Relaxed structures: Au(111) on GeO2(0001) (quartz structure)

The metal film is strained to fit the substrate, and the learned potential PET-MAD placed it. DFT then relaxed the substrate's upper half and the film's two nearest planes, with the rest of the film rigid.

The substrate's slab alone (54 Ge and 108 O atoms), relaxed in r2SCAN+rVV10:
162
Lattice="-2.4619 4.2641 0 -22.1569 -12.7923 0 0 0 35.6978" pbc="T T F"
O -21.73 -7.739 5.5
O -16.806 -7.739 5.5
O -14.345 -3.475 5.5
O -9.421 -3.475 5.5
O -6.959 0.789 5.5
O -2.035 0.789 5.5
O -21.66 -10.548 5.597
O -19.198 -6.284 5.597
O -14.274 -6.284 5.597
O -11.812 -2.02 5.597
O -6.889 -2.02 5.597
O -4.427 2.244 5.597
O -24.149 -9.093 5.665
O -19.226 -9.093 5.665
O -16.764 -4.829 5.665
O -11.84 -4.829 5.665
O -9.378 -0.565 5.665
O -4.454 -0.565 5.665
Ge -20.85 -11.94 6.218
Ge -20.88 -9.1 6.151
Ge -15.956 -9.1 6.151
Ge -18.388 -7.676 6.218
Ge -13.464 -7.676 6.218
Ge -13.495 -4.836 6.151
Ge -8.571 -4.836 6.151
Ge -11.003 -3.411 6.218
Ge -6.079 -3.412 6.218
Ge -6.109 -0.572 6.151
Ge -1.185 -0.572 6.151
Ge -3.617 0.853 6.218
O -20.898 -9.071 7.902
O -15.974 -9.071 7.902
O -13.512 -4.806 7.902
O -8.588 -4.806 7.902
O -6.127 -0.542 7.902
O -1.203 -0.542 7.902
O -20.791 -11.855 7.98
O -18.329 -7.591 7.98
O -13.405 -7.591 7.98
O -10.943 -3.327 7.98
O -6.02 -3.327 7.98
O -3.558 0.937 7.98
Ge -22.262 -8.69 8.916
Ge -17.338 -8.69 8.916
Ge -14.876 -4.426 8.916
Ge -9.952 -4.426 8.916
Ge -7.49 -0.162 8.916
Ge -2.567 -0.162 8.916
O -23.307 -10.022 9.336
O -18.383 -10.022 9.336
O -15.921 -5.758 9.336
O -10.998 -5.758 9.336
O -8.536 -1.494 9.336
O -3.612 -1.494 9.336
O -21.569 -8.183 10.434
O -16.645 -8.183 10.434
O -14.183 -3.919 10.434
O -9.259 -3.919 10.434
O -6.797 0.345 10.434
O -1.874 0.345 10.434
Ge -20.801 -6.671 10.822
Ge -15.877 -6.671 10.822
Ge -13.416 -2.407 10.822
Ge -8.492 -2.407 10.822
Ge -6.03 1.857 10.822
Ge -1.106 1.857 10.822
O -21.603 -11.151 11.302
O -19.141 -6.887 11.302
O -14.217 -6.887 11.302
O -11.755 -2.623 11.302
O -6.831 -2.623 11.302
O -4.37 1.641 11.302
O -19.141 -10.2 12.193
O -16.679 -5.936 12.193
O -11.755 -5.936 12.193
O -9.293 -1.672 12.193
O -4.37 -1.672 12.193
O -1.908 2.592 12.193
Ge -20.796 -10.434 12.684
Ge -18.334 -6.17 12.684
Ge -13.41 -6.17 12.684
Ge -10.948 -1.906 12.684
Ge -6.024 -1.906 12.684
Ge -3.562 2.358 12.684
O -21.348 -8.871 13.228
O -16.424 -8.871 13.228
O -13.962 -4.607 13.228
O -9.038 -4.607 13.228
O -6.576 -0.343 13.228
O -1.653 -0.343 13.228
O -21.004 -11.505 14.056
O -18.542 -7.241 14.056
O -13.618 -7.241 14.056
O -11.156 -2.977 14.056
O -6.233 -2.977 14.056
O -3.771 1.288 14.056
Ge -22.438 -8.551 14.562
Ge -17.515 -8.551 14.562
Ge -15.053 -4.287 14.562
Ge -10.129 -4.287 14.562
Ge -7.667 -0.023 14.562
Ge -2.743 -0.023 14.562
O -23.357 -9.981 14.946
O -18.434 -9.981 14.946
O -15.972 -5.717 14.946
O -11.048 -5.717 14.946
O -8.586 -1.453 14.946
O -3.662 -1.453 14.946
O -21.656 -8.122 16.061
O -16.732 -8.122 16.061
O -14.27 -3.858 16.061
O -9.347 -3.858 16.061
O -6.885 0.406 16.061
O -1.961 0.406 16.061
Ge -21.007 -6.554 16.47
Ge -16.084 -6.554 16.47
Ge -13.622 -2.29 16.47
Ge -8.698 -2.29 16.47
Ge -6.236 1.974 16.47
Ge -1.312 1.974 16.47
O -22.026 -11.132 17.41
O -19.564 -6.868 17.41
O -14.64 -6.868 17.41
O -12.179 -2.604 17.41
O -7.255 -2.604 17.41
O -4.793 1.66 17.41
O -19.556 -9.825 17.482
O -17.094 -5.561 17.482
O -12.171 -5.561 17.482
O -9.709 -1.297 17.482
O -4.785 -1.297 17.482
O -2.323 2.967 17.482
Ge -22.072 -11.231 19.169
Ge -19.597 -9.837 19.231
Ge -19.61 -6.967 19.169
Ge -14.687 -6.967 19.169
Ge -17.135 -5.572 19.231
Ge -12.211 -5.573 19.231
Ge -12.225 -2.703 19.169
Ge -7.301 -2.703 19.169
Ge -9.75 -1.308 19.231
Ge -4.826 -1.308 19.231
Ge -4.839 1.561 19.169
Ge -2.364 2.956 19.231
O -20.419 -8.402 19.721
O -15.495 -8.402 19.721
O -13.033 -4.138 19.721
O -8.109 -4.138 19.721
O -5.647 0.127 19.721
O -0.724 0.127 19.721
O -20.461 -11.236 19.785
O -17.999 -6.972 19.785
O -13.075 -6.972 19.785
O -10.613 -2.708 19.785
O -5.689 -2.708 19.785
O -3.227 1.556 19.785
O -22.92 -9.896 19.889
O -17.997 -9.896 19.889
O -15.535 -5.632 19.889
O -10.611 -5.632 19.889
O -8.149 -1.368 19.889
O -3.225 -1.368 19.889

The strained film alone (68 Au atoms), relaxed in r2SCAN+rVV10:
68
Lattice="-2.4619 4.2641 0 -22.1569 -12.7923 0 0 0 35.6978" pbc="T T F"
Au -20.508 -9.633 22.251
Au -22.97 -8.379 22.251
Au -18.046 -7.878 22.251
Au -13.122 -7.376 22.251
Au -20.508 -6.623 22.251
Au -15.584 -6.122 22.251
Au -10.66 -5.62 22.251
Au -18.046 -4.868 22.251
Au -13.122 -4.366 22.251
Au -8.198 -3.864 22.251
Au -10.66 -2.61 22.251
Au -5.736 -2.109 22.251
Au -8.198 -0.854 22.251
Au -3.274 -0.353 22.251
Au -5.736 0.901 22.251
Au -0.813 1.403 22.251
Au -3.274 2.657 22.251
Au -21.284 -11.134 24.6
Au -23.746 -9.88 24.6
Au -18.822 -9.378 24.6
Au -21.284 -8.124 24.6
Au -16.36 -7.622 24.6
Au -18.822 -6.368 24.6
Au -13.898 -5.866 24.6
Au -16.36 -4.612 24.6
Au -11.436 -4.111 24.599
Au -6.513 -3.609 24.6
Au -13.898 -2.856 24.599
Au -8.974 -2.355 24.6
Au -4.051 -1.853 24.6
Au -11.436 -1.101 24.6
Au -6.513 -0.599 24.6
Au -1.589 -0.097 24.6
Au -4.051 1.157 24.6
Au -22.057 -12.654 26.906
Au -19.595 -10.898 26.906
Au -22.057 -9.644 26.906
Au -17.133 -9.142 26.906
Au -19.595 -7.888 26.906
Au -14.671 -7.386 26.906
Au -17.133 -6.132 26.906
Au -12.209 -5.63 26.906
Au -14.671 -4.376 26.906
Au -9.747 -3.875 26.906
Au -12.209 -2.62 26.906
Au -7.285 -2.119 26.906
Au -9.747 -0.865 26.906
Au -4.823 -0.363 26.906
Au -7.285 0.891 26.906
Au -2.362 1.393 26.906
Au -4.823 2.647 26.906
Au -22.877 -11.232 29.273
Au -20.415 -9.476 29.273
Au -22.877 -8.222 29.273
Au -17.954 -7.721 29.273
Au -13.03 -7.219 29.273
Au -20.415 -6.467 29.273
Au -15.492 -5.965 29.273
Au -10.568 -5.463 29.273
Au -17.954 -4.711 29.273
Au -13.03 -4.209 29.273
Au -8.106 -3.707 29.273
Au -10.568 -2.453 29.273
Au -5.644 -1.951 29.273
Au -8.106 -0.697 29.273
Au -3.182 -0.196 29.273
Au -5.644 1.058 29.273
Au -3.182 2.814 29.273
